Relaxed point defects in VMnSi4 (P6422)

Each is one defect in a periodic cell, named by the atoms that it adds and removes. Nearby atoms may have rearranged, and its site needn't be the most stable one. Unless it was free, the lattice is the bulk crystal's, which may come from another functional.

One interstitial H atom (HMn9Si36V9, net moment 1 μB), relaxed in r2SCAN with the lattice free:
55
Lattice="-0.0055 -7.6209 0.0042 6.6104 -3.8057 0.0029 0.0012 -0.0068 12.7044" pbc="T T T"
Si 4.398 -8.921 0.017
V 2.201 -7.64 0.017
Si -0.001 -6.355 0.003
Si 4.411 -6.356 0.014
Si 2.214 -5.122 0.046
V 4.399 -3.838 0.028
Si 2.212 -2.552 0.009
Si 0.003 -1.297 0.012
Si 5.497 -8.262 2.122
Si 3.326 -7.011 2.124
Mn 1.101 -5.735 2.126
Mn 5.519 -5.737 2.129
Si 3.3 -4.45 2.132
Si 1.118 -3.203 2.118
Si 5.536 -3.202 2.119
Mn 3.311 -1.92 2.125
Si 1.093 -0.645 2.124
V 5.513 -9.543 4.236
Si 3.293 -8.275 4.226
Si 1.112 -6.999 4.241
Si 5.523 -6.997 4.236
V 3.31 -5.731 4.238
Si 1.1 -4.469 4.234
Si 5.507 -4.466 4.234
Si 3.319 -3.186 4.235
V 1.107 -1.927 4.235
Si 4.387 -8.904 6.314
Mn 2.209 -7.638 6.346
Si 4.41 -6.384 6.35
Mn 4.416 -3.826 6.347
Si 2.206 -2.573 6.347
Si 0.006 -1.267 6.345
Si 0.001 -6.38 6.354
Si 2.212 -5.082 6.352
Mn 0.004 -3.827 6.352
Si 5.442 -8.224 8.38
V 3.309 -9.524 8.456
Si 1.11 -8.266 8.463
Si 3.282 -6.977 8.475
V 1.124 -5.696 8.468
V 5.519 -5.727 8.471
Si 3.318 -4.447 8.469
Si 1.113 -3.162 8.457
Si 5.496 -3.195 8.46
H 6.606 -8.789 9.563
Mn 5.459 -9.543 10.612
Si 3.321 -8.25 10.598
Si 1.092 -7.026 10.6
Si 5.487 -6.993 10.6
Mn 3.303 -5.721 10.591
Si 5.535 -4.445 10.603
Si 3.35 -3.164 10.592
Mn 1.115 -1.92 10.586
Si 1.249 -4.392 10.655
V 0.009 -3.832 12.704
